Relaxed structures: Fm-3m RbH(100) on P63/mmc MoSe2(0001)

5 cells of RbH(100) on 9 of MoSe2(0001), with [001] along [1-100]; the film is strained by −0.1% and −3.8% in the plane and +0.5% along its normal. The learned potential PET-MAD placed the film on the substrate, for up to three pairs of terminations. DFT then relaxed up to 6 Å on each side of the interface, with the rest of the substrate held and the rest of the film rigid, and the same atoms of each slab alone.

The interface (35 H, 36 Mo, 35 Rb and 72 Se atoms), relaxed in r2SCAN+rVV10:
178
Lattice="0 5.733 0 -14.8948 -2.8665 0 0 0 57.6" pbc="T T F"
Se -13.235 -1.911 6.614
Se -14.89 0.955 6.614
Se -11.58 0.955 6.614
Se -8.27 0.955 6.614
Se -4.96 0.955 6.614
Se -1.65 0.955 6.614
Se -9.925 3.822 6.614
Se -6.615 3.822 6.614
Se -3.305 3.822 6.614
Mo -14.892 -0.956 8.268
Mo -11.582 -0.956 8.268
Mo -8.272 -0.956 8.268
Mo -13.237 1.91 8.268
Mo -9.927 1.91 8.268
Mo -6.617 1.91 8.268
Mo -3.307 1.91 8.268
Mo -4.962 4.777 8.268
Mo -1.652 4.777 8.268
Se -13.237 -1.913 9.917
Se -14.892 0.954 9.917
Se -11.582 0.954 9.917
Se -8.273 0.954 9.917
Se -4.963 0.954 9.917
Se -1.653 0.954 9.917
Se -9.928 3.821 9.917
Se -6.617 3.821 9.917
Se -3.308 3.82 9.917
Se -11.585 -0.955 13.202
Se -8.275 -0.956 13.202
Se -4.965 -0.956 13.202
Se -13.24 1.911 13.202
Se -9.93 1.911 13.202
Se -6.62 1.911 13.202
Se -3.31 1.911 13.202
Se 0 1.911 13.202
Se -1.655 4.777 13.202
Mo -13.24 -1.911 14.861
Mo -9.93 -1.911 14.861
Mo -11.585 0.955 14.861
Mo -8.275 0.955 14.861
Mo -4.965 0.955 14.861
Mo -1.655 0.955 14.861
Mo -6.62 3.822 14.861
Mo -3.31 3.822 14.861
Mo 0 3.822 14.861
Se -11.585 -0.955 16.521
Se -8.275 -0.956 16.521
Se -4.965 -0.956 16.521
Se -13.24 1.911 16.521
Se -9.93 1.911 16.521
Se -6.62 1.911 16.521
Se -3.31 1.911 16.521
Se 0 1.911 16.521
Se -1.655 4.777 16.521
Se -13.24 -1.911 19.765
Se -9.93 -1.911 19.765
Se -11.585 0.955 19.765
Se -8.275 0.955 19.765
Se -4.965 0.955 19.765
Se -1.655 0.955 19.765
Se -6.62 3.822 19.765
Se -3.31 3.822 19.765
Se 0 3.822 19.765
Mo -11.585 -0.955 21.424
Mo -8.275 -0.956 21.424
Mo -4.965 -0.956 21.424
Mo -13.24 1.911 21.424
Mo -9.93 1.911 21.424
Mo -6.62 1.911 21.424
Mo -3.31 1.911 21.424
Mo 0 1.911 21.424
Mo -1.655 4.777 21.424
Se -13.24 -1.911 23.084
Se -9.93 -1.911 23.084
Se -11.585 0.955 23.084
Se -8.275 0.955 23.084
Se -4.965 0.955 23.084
Se -1.655 0.955 23.084
Se -6.62 3.822 23.084
Se -3.31 3.822 23.084
Se 0 3.822 23.084
Se -11.585 -0.971 26.362
Se -8.274 -0.97 26.371
Se -13.241 1.897 26.361
Se -9.927 1.896 26.369
Se -6.618 1.897 26.373
Se -3.312 1.896 26.371
Se -0.002 1.896 26.362
Se -4.969 4.763 26.373
Se -1.659 4.762 26.369
Mo -13.241 -1.924 28.017
Mo -11.587 0.94 28.019
Mo -8.272 0.939 28.028
Mo -4.964 0.94 28.032
Mo -1.654 0.942 28.024
Mo -9.933 3.808 28.024
Mo -6.623 3.807 28.032
Mo -3.315 3.806 28.028
Mo 0.001 3.806 28.019
Se -14.89 -0.969 29.681
Se -11.592 -0.969 29.681
Se -8.279 -0.975 29.686
Se -13.24 1.905 29.674
Se -9.932 1.888 29.676
Se -6.615 1.901 29.688
Se -3.307 1.892 29.687
Se -4.971 4.767 29.688
Se -1.654 4.755 29.676
Rb -13.271 0.446 32.947
Rb -7.321 0.465 32.934
H -4.34 0.468 32.931
Rb -1.358 0.486 32.928
Rb -4.328 3.328 32.937
Rb -10.287 3.352 32.931
H -13.271 -2.408 32.979
H -10.292 0.472 33.017
H -7.304 3.335 32.952
H -1.356 3.338 33.022
H -13.256 0.454 35.944
H -7.292 0.459 35.941
H -1.344 0.462 35.94
H -10.278 3.329 35.941
H -4.324 3.324 35.94
Rb -13.258 -2.412 35.955
Rb -10.279 0.463 35.966
Rb -4.32 0.458 35.952
Rb -7.304 3.326 35.957
Rb -1.34 3.329 35.967
H -13.256 -2.41 38.943
Rb -13.256 0.456 38.943
H -10.277 0.456 38.943
Rb -7.299 0.456 38.943
H -4.319 0.456 38.943
Rb -1.341 0.456 38.943
Rb -10.277 3.323 38.943
H -7.299 3.323 38.943
Rb -4.319 3.323 38.943
H -1.341 3.323 38.943
Rb -13.256 -2.41 41.937
H -13.256 0.456 41.937
Rb -10.277 0.456 41.937
H -7.299 0.456 41.937
Rb -4.319 0.456 41.937
H -1.341 0.456 41.937
H -10.277 3.323 41.937
Rb -7.299 3.323 41.937
H -4.319 3.323 41.937
Rb -1.341 3.323 41.937
H -13.256 -2.41 44.932
Rb -13.256 0.456 44.932
H -10.277 0.456 44.932
Rb -7.299 0.456 44.932
H -4.319 0.456 44.932
Rb -1.341 0.456 44.932
Rb -10.277 3.323 44.932
H -7.299 3.323 44.932
Rb -4.319 3.323 44.932
H -1.341 3.323 44.932
Rb -13.246 -2.403 47.924
H -13.259 0.458 47.938
Rb -10.267 0.464 47.924
H -7.301 0.458 47.938
Rb -4.309 0.464 47.924
H -1.343 0.458 47.938
H -10.28 3.325 47.938
Rb -7.288 3.33 47.924
H -4.322 3.325 47.938
Rb -1.33 3.33 47.924
H -13.264 -2.417 50.839
H -10.285 0.449 50.839
H -4.327 0.449 50.839
H -7.306 3.316 50.839
H -1.348 3.316 50.839
Rb -13.259 0.453 50.92
Rb -7.301 0.453 50.92
Rb -1.343 0.453 50.92
Rb -10.28 3.32 50.92
Rb -4.322 3.32 50.92

The strained slab of Fm-3m RbH(100) alone (35 H and 35 Rb atoms), relaxed in r2SCAN+rVV10:
70
Lattice="0 5.733 0 -14.8948 -2.8665 0 0 0 32" pbc="T T F"
Rb -13.26 0.438 7.019
Rb -7.303 0.439 7.018
Rb -1.344 0.441 7.022
Rb -10.282 3.311 7.023
Rb -4.322 3.307 7.019
H -13.269 -2.434 7.098
H -10.294 0.441 7.101
H -4.331 0.435 7.099
H -7.309 3.303 7.099
H -1.353 3.301 7.102
Rb -13.241 -2.427 10.028
H -13.249 0.436 10.009
Rb -10.26 0.447 10.025
H -7.292 0.437 9.998
Rb -4.305 0.441 10.025
H -1.332 0.438 10.009
H -10.267 3.31 10.01
Rb -7.281 3.304 10.028
H -4.31 3.304 10.011
Rb -1.325 3.307 10.028
H -13.239 -2.426 13.005
Rb -13.239 0.44 13.005
H -10.26 0.44 13.005
Rb -7.281 0.44 13.005
H -4.302 0.44 13.005
Rb -1.323 0.44 13.005
Rb -10.26 3.307 13.005
H -7.281 3.307 13.005
Rb -4.302 3.307 13.005
H -1.323 3.307 13.005
Rb -13.239 -2.426 15.999
H -13.239 0.44 15.999
Rb -10.26 0.44 15.999
H -7.281 0.44 15.999
Rb -4.302 0.44 15.999
H -1.323 0.44 15.999
H -10.26 3.307 15.999
Rb -7.281 3.307 15.999
H -4.302 3.307 15.999
Rb -1.323 3.307 15.999
H -13.239 -2.426 18.994
Rb -13.239 0.44 18.994
H -10.26 0.44 18.994
Rb -7.281 0.44 18.994
H -4.302 0.44 18.994
Rb -1.323 0.44 18.994
Rb -10.26 3.307 18.994
H -7.281 3.307 18.994
Rb -4.302 3.307 18.994
H -1.323 3.307 18.994
Rb -13.228 -2.419 21.986
H -13.241 0.443 22.001
Rb -10.249 0.448 21.986
H -7.283 0.443 22.001
Rb -4.292 0.448 21.986
H -1.325 0.442 22.001
H -10.262 3.309 22.001
Rb -7.271 3.314 21.986
H -4.304 3.309 22.001
Rb -1.312 3.314 21.986
H -13.246 -2.433 24.901
H -10.267 0.433 24.901
H -4.309 0.433 24.901
H -7.288 3.3 24.901
H -1.331 3.3 24.901
Rb -13.241 0.437 24.982
Rb -7.283 0.437 24.982
Rb -1.325 0.437 24.982
Rb -10.262 3.304 24.982
Rb -4.304 3.304 24.982
